Relaxed point defects in TiWC2 (P63/mmc)

Each is one defect in a periodic cell, named by the atoms that it adds and removes. Nearby atoms may have rearranged, and its site needn't be the most stable one. Unless it was free, the lattice is the bulk crystal's, which may come from another functional.

One interstitial H atom (C12HTi6W6), relaxed in r2SCAN with the lattice free:
25
Lattice="-4.5333 -2.6173 0 9.0666 0 0 0 0 10.3238" pbc="T T T"
C -1.522 -0.88 1.253
C 1.522 -0.88 1.253
C 4.533 -0.861 1.253
W 0 -1.774 2.585
W -2.998 -1.732 2.585
W 2.997 -1.732 2.585
H 0 -0.001 2.585
C -1.522 -0.88 3.917
C 1.522 -0.88 3.917
C 4.533 -0.861 3.917
Ti 0 -0.001 5.217
Ti 3.022 -0.001 5.203
Ti 6.044 -0.001 5.203
C -3.022 -1.746 6.445
C 0 -1.746 6.445
C 3.022 -1.746 6.445
W -1.513 -0.874 7.747
W 1.512 -0.874 7.747
W 4.533 -0.872 7.747
C -3.022 -1.746 9.049
C 0 -1.746 9.049
C 3.022 -1.746 9.049
Ti 0 -0.001 10.277
Ti 3.022 -0.001 10.291
Ti 6.044 -0.001 10.291
